Relaxed structures from a DFT study of Mg on Hf's site next to N on O's site in HfO2 (Pca21)

They can include metastable forms and reference structures, such as a clean host or a free molecule. Learned potentials proposed many of the starting structures, and made any amorphous part.

A periodic cell (Hf47MgNO95, charge +2, net moment 1 μB), relaxed in r2SCAN:
144
Lattice="-5.2462 -10.0603 5.0588 -5.2462 5.0301 -10.1176 5.2462 -5.0301 -10.1176" pbc="T T T"
Hf -0.144 -1.153 -17.71
O -1.433 -4.824 -16.424
O -1.403 0.18 -16.446
O -0.7 -2.18 -15.883
Hf -2.542 -6.189 -15.247
Hf -2.454 -1.2 -15.184
Hf 0.139 -3.878 -15.143
O -3.91 -5.261 -13.905
O -1.269 -5.044 -13.873
O -3.828 -0.216 -13.907
O -1.212 0.168 -13.918
O -1.902 -2.219 -13.379
O -4.556 -2.88 -13.348
O 0.671 -2.909 -13.322
O -2.497 -7.382 -13.174
Mg -2.625 -9.415 -12.671
Hf 2.459 -3.85 -12.666
Hf -5.491 -6.025 -12.565
Hf -2.816 -3.849 -12.629
Hf -0.16 -1.185 -12.634
Hf -2.797 1.163 -12.638
Hf -0.089 -6.176 -12.544
N -3.631 -7.406 -12.444
O -4.013 -10.262 -11.366
O 1.237 -5.206 -11.363
O 3.839 -4.864 -11.412
O -1.383 -4.789 -11.361
O -4.032 -0.189 -11.374
O -1.4 0.184 -11.398
O -1.335 -9.918 -11.33
O -4.021 -5.151 -11.313
O -3.343 -7.762 -11.157
O -5.919 -7.217 -10.864
O -0.731 -7.169 -10.804
O 1.952 -2.863 -10.827
O -3.309 -2.83 -10.824
O -5.944 -2.142 -10.811
O -0.681 -2.135 -10.803
O -3.323 2.155 -10.826
Hf -2.442 -11.248 -10.119
Hf -5.126 -8.957 -10.118
Hf 0.142 -8.908 -10.129
Hf 2.792 -6.23 -10.101
Hf -5.063 -3.79 -10.053
Hf 0.204 -3.804 -10.096
Hf -2.454 -1.142 -10.101
Hf -5.075 1.175 -10.11
Hf -2.395 -6.072 -10.042
O -3.844 -10.252 -8.855
O 4.044 -4.796 -8.862
O -1.223 0.22 -8.852
O -1.229 -9.863 -8.828
O -3.808 -5.17 -8.806
O 1.421 -5.215 -8.847
O -6.443 -4.85 -8.848
O -1.19 -4.812 -8.839
O -3.852 -0.189 -8.829
O -6.476 0.202 -8.841
O -4.477 -7.851 -8.436
O -1.93 -12.221 -8.285
O 0.702 -7.894 -8.298
O -7.143 -7.226 -8.321
O -1.911 -7.195 -8.334
O 3.326 -7.177 -8.298
O -4.552 -2.836 -8.253
O 0.762 -2.832 -8.298
O -7.182 -2.163 -8.28
O -1.91 -2.16 -8.293
O -4.549 2.182 -8.302
Hf -0.17 -11.25 -7.591
Hf -2.783 -8.893 -7.588
Hf 2.446 -8.874 -7.607
Hf -5.4 -6.216 -7.588
Hf -0.151 -6.208 -7.581
Hf -8.032 -3.872 -7.601
Hf 2.473 -3.856 -7.592
Hf -5.441 -1.151 -7.558
Hf -0.172 -1.153 -7.587
Hf -2.807 1.183 -7.564
Hf -2.79 -3.818 -7.528
O -9.273 -5.28 -6.394
O -4.014 -10.253 -6.336
O 1.221 -10.263 -6.329
O -1.393 -9.881 -6.312
O -4.04 -5.231 -6.305
O 1.234 -5.231 -6.329
O -6.668 -4.847 -6.332
O -1.404 -4.841 -6.32
O -4.059 -0.2 -6.295
O -1.413 0.179 -6.329
O -3.333 -7.883 -5.801
O 1.908 -7.911 -5.767
O -5.962 -7.224 -5.802
O -0.708 -7.195 -5.775
O 1.941 -2.87 -5.78
O -0.703 -2.177 -5.768
O -0.673 -12.246 -5.75
O -8.628 -2.899 -5.737
O -3.35 -2.861 -5.736
O -6.03 -2.178 -5.707
O -3.347 2.133 -5.723
Hf 0.125 -14.059 -5.216
Hf -2.422 -11.233 -5.055
Hf -5.075 -8.901 -5.073
Hf 0.153 -8.874 -5.066
Hf -7.705 -6.205 -5.054
Hf -2.462 -6.193 -5.053
Hf -5.11 -3.879 -5.053
Hf 0.176 -3.873 -5.07
Hf -2.463 -1.167 -5.062
O -9.171 -5.137 -3.856
O -3.836 -10.273 -3.798
O -1.271 -9.801 -3.787
O -3.821 -5.201 -3.784
O -6.405 -4.937 -3.833
O -1.205 -4.83 -3.796
O -3.839 -0.205 -3.77
O -1.22 0.181 -3.802
O -1.734 -12.266 -3.256
O -4.552 -7.9 -3.266
O 0.708 -2.884 -3.259
O -7.216 -7.162 -3.194
O -1.934 -7.172 -3.226
O -4.68 -2.869 -3.205
O -1.96 -2.173 -3.243
Hf -0.186 -1.223 -2.577
Hf -2.829 -8.858 -2.536
Hf -5.39 -6.213 -2.508
Hf -0.172 -6.191 -2.528
Hf -2.802 -3.869 -2.524
O -4.021 -10.257 -1.273
O -4.003 -5.232 -1.257
O -1.409 -4.818 -1.266
O -1.401 -9.841 -1.25
O -3.326 -7.892 -0.706
O -5.954 -7.243 -0.705
O -3.36 -2.844 -0.727
O -0.704 -2.164 -0.718
Hf -2.448 -11.255 0.016
Hf -5.072 -8.909 0.002
Hf -2.458 -6.194 0
O -3.826 -10.272 1.246
O -3.858 -5.228 1.264
O -4.559 -7.927 1.839
